Relaxed structures from a DFT study of Pt on Si's site at the 90° Shockley partial in Si (Fd-3m)

They can include metastable forms and reference structures, such as a clean host or a free molecule. Learned potentials proposed many of the starting structures, and made any amorphous part.

The defect in the dipole's cell (PtSi575), relaxed in r2SCAN:
576
Lattice="18.8602 -18.9094 0.0129 21.0645 18.9094 -0.0214 0 0 15.3992" pbc="T T T"
Si 19.64 -16.148 0.014
Si 21.828 -15.345 0.017
Si 15.069 -12.999 0.011
Si 21.739 -12.986 0.014
Si 17.29 -12.203 0.015
Si 23.924 -12.154 0.013
Si 10.545 -9.873 0.015
Si 17.261 -9.839 0.013
Si 23.901 -9.811 0.012
Si 19.486 -9.053 0.014
Si 19.516 -6.694 0.016
Si 26.13 -6.682 0.008
Si 8.259 -5.885 0.009
Si 15.069 -5.897 0.008
Si 21.742 -5.903 0.017
Si 28.334 -5.898 0.008
Si 15.167 -3.53 0.009
Si 21.841 -3.549 0.022
Si 28.384 -3.53 0.038
Si 3.679 -2.758 0.016
Si 17.442 -2.757 0.012
Si 24.066 -2.751 0.024
Si 17.741 -0.407 0.019
Si 24.36 -0.409 0.024
Si 1.081 0.397 0.021
Si 19.981 0.395 0.005
Si 20.261 2.745 0.014
Si 34.008 2.704 0.004
Si 7.339 2.793 0.002
Si 13.743 2.896 0.02
Si 29.308 3.405 0.04
Si 22.513 3.537 0.015
Si 36.22 3.545 -0.002
Si 15.954 3.604 0.012
Si 29.353 5.809 0.02
Si 16.016 5.939 0.011
Si 22.619 5.896 0.01
Si 31.601 6.632 -0.004
Si 18.227 6.709 0.007
Si 24.866 6.665 0.011
Si 24.895 9.034 0.004
Si 11.641 9.07 -0.012
Si 18.249 9.055 0.004
Si 13.849 9.826 0.022
Si 20.457 9.846 -0.001
Si 27.129 9.823 0.013
Si 13.825 12.159 0.048
Si 20.422 12.202 -0.008
Si 27.103 12.2 0
Si 22.632 12.991 -0.008
Si 22.537 15.351 -0.013
Si 30.608 -2.86 0.15
Si 3.347 -0.398 0.076
Si 7.628 0.429 0.071
Si 13.348 0.614 0.267
Si 31.101 -0.614 0.638
Si 11.134 0.618 1.259
Si 33.318 -0.597 1.64
Si 11.719 -3.424 1.808
Si 10.578 2.87 1.762
Si 16.322 -16.147 1.933
Si 18.523 -15.345 1.939
Si 18.422 -12.989 1.937
Si 25.024 -12.954 1.924
Si 13.894 -12.258 1.935
Si 20.629 -12.197 1.937
Si 13.891 -9.865 1.929
Si 20.597 -9.841 1.936
Si 27.187 -9.811 1.908
Si 16.131 -9.064 1.94
Si 29.402 -9.079 1.919
Si 9.429 -9.045 1.941
Si 22.805 -9.04 1.939
Si 29.398 -6.753 1.922
Si 16.165 -6.687 1.944
Si 22.833 -6.69 1.939
Si 9.434 -6.639 1.93
Si 18.411 -5.908 1.943
Si 25.047 -5.905 1.935
Si 11.686 -5.824 1.87
Si 25.133 -3.555 1.941
Si 4.834 -3.536 1.945
Si 33.749 -2.885 1.915
Si 20.762 -2.753 1.945
Si 14.057 -2.7 1.913
Si 21.008 -0.399 1.949
Si 27.553 -0.41 1.915
Si 23.257 0.397 1.926
Si 37.697 0.4 1.89
Si 23.609 2.739 1.94
Si 4.075 2.763 1.932
Si 16.967 2.754 1.942
Si 32.725 3.38 1.922
Si 19.194 3.544 1.941
Si 25.908 3.473 1.93
Si 6.226 3.611 1.905
Si 12.712 3.732 1.925
Si 32.717 5.796 1.917
Si 19.298 5.899 1.933
Si 25.987 5.854 1.928
Si 12.734 6.04 1.931
Si 14.951 6.738 1.936
Si 21.523 6.694 1.933
Si 8.342 6.774 1.863
Si 28.266 9.023 1.936
Si 14.955 9.065 1.942
Si 21.556 9.053 1.927
Si 17.154 9.846 1.928
Si 23.782 9.84 1.926
Si 17.117 12.19 1.92
Si 23.757 12.206 1.921
Si 19.31 12.987 1.917
Si 25.979 13.006 1.924
Si 19.21 15.338 1.904
Si 21.396 16.14 1.908
Si 21.073 18.499 1.911
Si 31.598 -6.011 2.013
Si 18.513 -3.545 1.95
Si 27.345 -2.77 1.974
Si 7.057 -2.706 1.956
Si 14.529 -0.371 2.014
Si 4.477 0.415 1.997
Si 16.748 0.4 1.968
Si 30.373 2.636 2.022
Si 28.247 6.621 1.958
Si 31.583 -3.689 2.079
Si 6.791 -0.339 2.106
Si 29.769 0.334 2.297
Si 11.236 -0.34 3.467
Si 34.261 0.339 3.647
Si 9.467 3.687 3.697
Si 26.088 -9.068 3.843
Si 12.775 -9.033 3.846
Si 12.791 -6.632 3.826
Si 10.659 -2.647 3.756
Si 36.57 -0.417 3.766
Si 1.097 0.403 3.834
Si 26.495 0.371 3.819
Si 33.987 2.703 3.817
Si 13.685 2.786 3.833
Si 36.21 3.531 3.828
Si 9.449 6.012 3.765
Si 24.875 6.678 3.85
Si 11.64 6.781 3.85
Si 18.239 9.036 3.85
Si 24.911 9.054 3.847
Si 20.414 12.191 3.843
Si 27.146 12.25 3.845
Si 22.622 12.979 3.844
Si 22.52 15.337 3.834
Si 18.112 16.146 3.828
Si 19.646 -16.147 3.864
Si 21.831 -15.342 3.868
Si 15.064 -13.011 3.854
Si 21.733 -12.991 3.862
Si 17.288 -12.214 3.859
Si 23.925 -12.193 3.859
Si 10.547 -9.873 3.861
Si 23.889 -9.85 3.859
Si 17.262 -9.849 3.86
Si 19.487 -9.06 3.861
Si 19.52 -6.701 3.862
Si 26.092 -6.742 3.855
Si 28.307 -6.04 3.852
Si 15.053 -5.87 3.867
Si 21.744 -5.905 3.863
Si 8.322 -5.804 3.863
Si 28.329 -3.735 3.863
Si 21.845 -3.55 3.865
Si 34.82 -3.608 3.864
Si 15.125 -3.493 3.876
Si 8.31 -3.388 3.854
Si 3.654 -2.768 3.86
Si 24.07 -2.759 3.864
Si 17.418 -2.743 3.877
Si 3.33 -0.407 3.864
Si 17.707 -0.393 3.939
Si 24.279 -0.405 3.858
Si 13.434 0.428 3.909
Si 19.969 0.399 3.902
Si 20.267 2.749 3.868
Si 26.979 2.695 3.894
Si 7.294 2.895 3.857
Si 22.517 3.544 3.862
Si 15.904 3.551 3.863
Si 29.355 5.817 3.912
Si 15.995 5.903 3.861
Si 22.626 5.905 3.858
Si 31.606 6.632 3.851
Si 18.21 6.685 3.857
Si 11.637 9.102 3.853
Si 13.859 9.814 3.874
Si 20.447 9.834 3.852
Si 27.15 9.857 3.853
Si 13.845 12.135 3.9
Si 16.021 12.958 3.853
Si 30.465 -2.875 4.007
Si 29.319 3.418 3.972
Si 7.702 0.604 4.123
Si 29.902 -0.624 4.498
Si 9.906 0.61 5.126
Si 27.7 -0.62 5.53
Si 10.443 2.855 5.63
Si 11.71 -3.433 5.742
Si 33.429 -0.428 5.678
Si 37.699 0.395 5.69
Si 8.355 6.75 5.717
Si 21.103 18.508 5.734
Si 16.3 -16.155 5.778
Si 18.508 -15.357 5.787
Si 18.413 -12.997 5.788
Si 25.022 -12.943 5.798
Si 13.942 -12.206 5.78
Si 20.622 -12.207 5.789
Si 20.587 -9.851 5.789
Si 13.916 -9.83 5.769
Si 27.194 -9.827 5.762
Si 22.795 -9.059 5.784
Si 29.4 -9.064 5.793
Si 9.43 -9.048 5.788
Si 16.151 -9.047 5.783
Si 16.181 -6.68 5.782
Si 22.817 -6.713 5.788
Si 29.4 -6.744 5.797
Si 9.434 -6.646 5.785
Si 31.606 -6.007 5.831
Si 18.425 -5.905 5.787
Si 25.028 -5.943 5.781
Si 11.681 -5.831 5.765
Si 4.817 -3.553 5.777
Si 25.09 -3.608 5.788
Si 18.532 -3.546 5.789
Si 27.3 -2.9 5.769
Si 20.781 -2.751 5.793
Si 33.708 -2.793 5.766
Si 7.026 -2.709 5.77
Si 14.018 -2.694 5.825
Si 21.057 -0.401 5.809
Si 4.313 0.407 5.818
Si 23.292 0.404 5.802
Si 16.955 2.749 5.795
Si 4.077 2.772 5.781
Si 23.598 2.752 5.794
Si 19.19 3.538 5.792
Si 25.871 3.53 5.795
Si 32.86 3.508 5.776
Si 6.234 3.631 5.801
Si 12.656 3.59 5.758
Si 12.7 5.937 5.764
Si 19.296 5.897 5.785
Si 25.972 5.893 5.787
Si 32.786 5.881 5.769
Si 14.917 6.692 5.785
Si 21.525 6.686 5.785
Si 28.228 6.666 5.805
Si 14.939 9.029 5.794
Si 21.556 9.046 5.778
Si 28.258 9.05 5.785
Si 17.145 9.815 5.774
Si 23.784 9.823 5.778
Si 17.123 12.157 5.764
Si 23.752 12.191 5.769
Si 19.308 12.985 5.766
Si 25.971 12.991 5.769
Si 19.22 15.343 5.755
Si 21.407 16.144 5.76
Si 31.585 -3.685 5.873
Si 6.523 -0.373 5.881
Si 16.59 0.407 5.867
Si 30.638 2.678 5.873
Si 14.266 -0.332 5.958
Si 31.246 0.369 6.114
Si 9.811 -0.371 7.311
Si 26.773 0.329 7.527
Si 10.406 -2.68 7.598
Si 36.73 -0.411 7.647
Si 34.524 0.372 7.575
Si 9.462 3.679 7.59
Si 9.44 6.002 7.645
Si 19.639 -16.15 7.715
Si 21.827 -15.348 7.718
Si 15.074 -12.995 7.71
Si 21.737 -12.99 7.714
Si 17.294 -12.2 7.715
Si 23.922 -12.16 7.714
Si 10.551 -9.863 7.714
Si 17.264 -9.835 7.713
Si 23.899 -9.818 7.712
Si 12.787 -9.051 7.697
Si 19.489 -9.05 7.714
Si 26.106 -9.036 7.688
Si 12.816 -6.665 7.676
Si 19.522 -6.689 7.717
Si 26.129 -6.697 7.704
Si 8.258 -5.884 7.709
Si 15.072 -5.894 7.709
Si 21.749 -5.899 7.715
Si 28.343 -5.934 7.718
Si 28.393 -3.593 7.722
Si 34.816 -3.635 7.665
Si 8.183 -3.51 7.698
Si 15.171 -3.527 7.711
Si 21.858 -3.54 7.72
Si 3.679 -2.758 7.717
Si 17.447 -2.754 7.716
Si 24.093 -2.752 7.712
Si 17.753 -0.406 7.733
Si 24.459 -0.41 7.657
Si 1.077 0.396 7.725
Si 20.001 0.394 7.729
Si 20.266 2.745 7.721
Si 27.03 2.686 7.671
Si 34.021 2.707 7.701
Si 7.338 2.793 7.702
Si 13.741 2.899 7.72
Si 29.337 3.439 7.731
Si 22.518 3.536 7.725
Si 36.228 3.55 7.696
Si 15.952 3.606 7.714
Si 29.364 5.833 7.713
Si 16.015 5.941 7.713
Si 22.621 5.895 7.716
Si 31.612 6.645 7.693
Si 11.643 6.747 7.687
Si 18.226 6.711 7.708
Si 24.869 6.659 7.724
Si 24.897 9.032 7.712
Si 11.64 9.071 7.695
Si 18.248 9.057 7.704
Si 13.852 9.817 7.718
Si 20.456 9.848 7.701
Si 27.129 9.825 7.714
Si 13.833 12.145 7.741
Si 20.422 12.204 7.694
Si 27.102 12.202 7.7
Si 16.024 12.939 7.679
Si 22.632 12.991 7.694
Si 22.537 15.351 7.689
Si 18.11 16.134 7.676
Si 30.607 -2.865 7.828
Si 3.344 -0.399 7.778
Si 7.626 0.429 7.771
Si 13.345 0.616 7.969
Si 31.166 -0.618 8.278
Si 11.131 0.619 8.959
Si 33.345 -0.611 9.327
Si 11.719 -3.423 9.508
Si 27.651 -0.414 9.546
Si 10.576 2.871 9.463
Si 16.322 -16.146 9.636
Si 18.523 -15.344 9.641
Si 18.423 -12.987 9.637
Si 25.023 -12.955 9.625
Si 13.901 -12.251 9.634
Si 20.63 -12.195 9.637
Si 13.896 -9.859 9.629
Si 20.6 -9.838 9.636
Si 27.185 -9.812 9.612
Si 16.136 -9.059 9.641
Si 29.4 -9.081 9.632
Si 9.432 -9.043 9.641
Si 22.808 -9.036 9.638
Si 29.395 -6.757 9.639
Si 16.171 -6.683 9.645
Si 22.84 -6.685 9.638
Si 9.435 -6.638 9.629
Si 18.419 -5.904 9.644
Si 25.055 -5.899 9.629
Si 11.687 -5.823 9.57
Si 4.833 -3.536 9.647
Si 25.158 -3.546 9.637
Si 33.76 -2.899 9.606
Si 27.378 -2.772 9.644
Si 14.056 -2.699 9.613
Si 20.783 -2.75 9.646
Si 21.09 -0.402 9.649
Si 23.388 0.379 9.619
Si 37.7 0.401 9.607
Si 23.635 2.729 9.639
Si 4.074 2.762 9.633
Si 16.967 2.756 9.643
Si 25.935 3.443 9.644
Si 32.742 3.394 9.618
Si 19.194 3.546 9.643
Si 6.225 3.611 9.606
Si 12.709 3.733 9.626
Si 26.002 5.837 9.642
Si 32.727 5.806 9.614
Si 19.298 5.901 9.634
Si 12.733 6.041 9.634
Si 14.949 6.739 9.638
Si 21.523 6.694 9.636
Si 8.341 6.774 9.566
Si 28.267 9.025 9.636
Si 14.954 9.066 9.644
Si 21.556 9.054 9.629
Si 17.153 9.847 9.628
Si 23.783 9.839 9.63
Si 17.117 12.19 9.621
Si 23.756 12.206 9.623
Si 19.309 12.988 9.619
Si 25.979 13.006 9.625
Si 19.21 15.339 9.607
Si 21.396 16.142 9.611
Si 21.074 18.501 9.622
Si 31.601 -6.03 9.699
Si 31.598 -3.715 9.744
Si 18.527 -3.54 9.651
Si 7.056 -2.706 9.656
Si 14.528 -0.37 9.714
Si 4.476 0.415 9.698
Si 16.746 0.402 9.671
Si 30.398 2.664 9.706
Si 28.255 6.624 9.658
Si 6.79 -0.339 9.806
Si 29.86 0.355 9.906
Si 11.232 -0.34 11.166
Si 34.224 0.329 11.36
Si 9.466 3.687 11.398
Si 26.089 -9.056 11.544
Si 12.778 -9.03 11.546
Si 12.793 -6.63 11.525
Si 10.658 -2.648 11.456
Si 36.548 -0.418 11.477
Si 1.098 0.404 11.541
Si 33.979 2.699 11.521
Si 13.684 2.785 11.531
Si 36.205 3.529 11.53
Si 9.448 6.012 11.467
Si 31.614 6.637 11.55
Si 24.914 9.047 11.548
Si 20.413 12.192 11.545
Si 27.146 12.248 11.545
Si 22.621 12.982 11.544
Si 22.518 15.339 11.536
Si 18.106 16.146 11.53
Si 19.646 -16.145 11.565
Si 21.832 -15.339 11.569
Si 15.063 -13.013 11.556
Si 21.735 -12.988 11.563
Si 17.287 -12.213 11.56
Si 23.926 -12.187 11.56
Si 10.55 -9.87 11.561
Si 17.264 -9.848 11.56
Si 23.892 -9.842 11.56
Si 19.49 -9.057 11.561
Si 19.527 -6.698 11.563
Si 26.093 -6.725 11.557
Si 28.296 -6.001 11.561
Si 15.055 -5.868 11.566
Si 21.753 -5.9 11.563
Si 8.322 -5.806 11.563
Si 28.336 -3.678 11.573
Si 34.816 -3.613 11.565
Si 15.128 -3.491 11.574
Si 21.863 -3.547 11.567
Si 8.309 -3.389 11.554
Si 3.654 -2.767 11.562
Si 24.096 -2.758 11.566
Si 17.422 -2.742 11.573
Si 3.331 -0.406 11.567
Si 17.725 -0.394 11.629
Si 24.405 -0.42 11.591
Si 26.691 0.276 11.552
Si 13.429 0.427 11.606
Si 19.998 0.394 11.584
Si 20.275 2.746 11.563
Si 27.039 2.66 11.623
Si 7.293 2.895 11.557
Si 22.528 3.533 11.558
Si 15.901 3.554 11.563
Si 29.365 5.824 11.61
Si 15.993 5.906 11.562
Si 22.631 5.897 11.555
Si 18.208 6.688 11.557
Si 24.881 6.667 11.553
Si 11.64 6.779 11.554
Si 18.237 9.038 11.55
Si 11.636 9.1 11.56
Si 13.856 9.817 11.576
Si 20.446 9.836 11.553
Si 27.151 9.854 11.554
Si 13.84 12.139 11.602
Si 16.019 12.955 11.555
Si 30.506 -2.894 11.66
Si 29.345 3.429 11.668
Si 7.703 0.604 11.823
Si 29.897 -0.663 12.036
Si 9.906 0.61 12.826
Si 10.444 2.854 13.33
Si 11.709 -3.435 13.441
Pt 27.91 -0.459 13.385
Si 33.347 -0.448 13.381
Si 37.687 0.394 13.392
Si 8.355 6.754 13.417
Si 21.096 18.509 13.436
Si 16.298 -16.154 13.48
Si 18.507 -15.354 13.488
Si 18.416 -12.993 13.488
Si 25.022 -12.94 13.498
Si 13.936 -12.212 13.481
Si 20.626 -12.199 13.489
Si 13.913 -9.834 13.469
Si 20.597 -9.839 13.489
Si 27.193 -9.821 13.462
Si 9.429 -9.051 13.488
Si 29.395 -9.054 13.493
Si 16.148 -9.05 13.482
Si 22.807 -9.037 13.484
Si 16.18 -6.682 13.48
Si 22.838 -6.682 13.491
Si 29.39 -6.728 13.496
Si 9.433 -6.649 13.485
Si 31.598 -5.999 13.533
Si 18.425 -5.906 13.485
Si 25.057 -5.893 13.486
Si 11.68 -5.833 13.464
Si 4.818 -3.553 13.477
Si 18.533 -3.547 13.485
Si 25.147 -3.533 13.506
Si 20.783 -2.752 13.488
Si 33.697 -2.8 13.467
Si 7.026 -2.709 13.47
Si 14.017 -2.695 13.522
Si 27.353 -2.731 13.479
Si 21.071 -0.403 13.496
Si 4.317 0.409 13.518
Si 23.315 0.391 13.494
Si 16.955 2.748 13.489
Si 23.605 2.74 13.491
Si 4.079 2.774 13.481
Si 19.191 3.537 13.484
Si 25.884 3.497 13.499
Si 32.847 3.497 13.48
Si 6.235 3.633 13.501
Si 12.657 3.587 13.457
Si 12.702 5.933 13.464
Si 19.296 5.896 13.481
Si 25.979 5.87 13.486
Si 32.778 5.873 13.471
Si 14.915 6.696 13.486
Si 21.525 6.684 13.479
Si 28.231 6.654 13.507
Si 14.937 9.035 13.497
Si 21.556 9.044 13.474
Si 28.258 9.042 13.486
Si 17.144 9.817 13.475
Si 23.783 9.826 13.473
Si 17.12 12.158 13.467
Si 23.752 12.193 13.466
Si 19.305 12.986 13.467
Si 25.972 12.99 13.468
Si 19.214 15.344 13.457
Si 21.402 16.145 13.461
Si 31.571 -3.678 13.574
Si 6.526 -0.374 13.582
Si 16.59 0.406 13.552
Si 30.619 2.668 13.579
Si 14.265 -0.333 13.651
Si 31.109 0.332 13.821
Si 9.813 -0.372 15.012
Si 10.407 -2.681 15.298
Si 36.696 -0.414 15.339
Si 26.643 0.24 15.277
Si 34.474 0.366 15.263
Si 9.464 3.679 15.289
Si 9.441 6.003 15.343
Si 12.782 -9.057 15.396
Si 26.108 -9.026 15.387
Si 12.812 -6.67 15.375
Si 34.803 -3.631 15.372
Si 8.184 -3.511 15.397
Si 26.999 2.629 15.385
Si 11.644 6.746 15.383
Si 16.018 12.942 15.381
Si 18.1 16.133 15.377
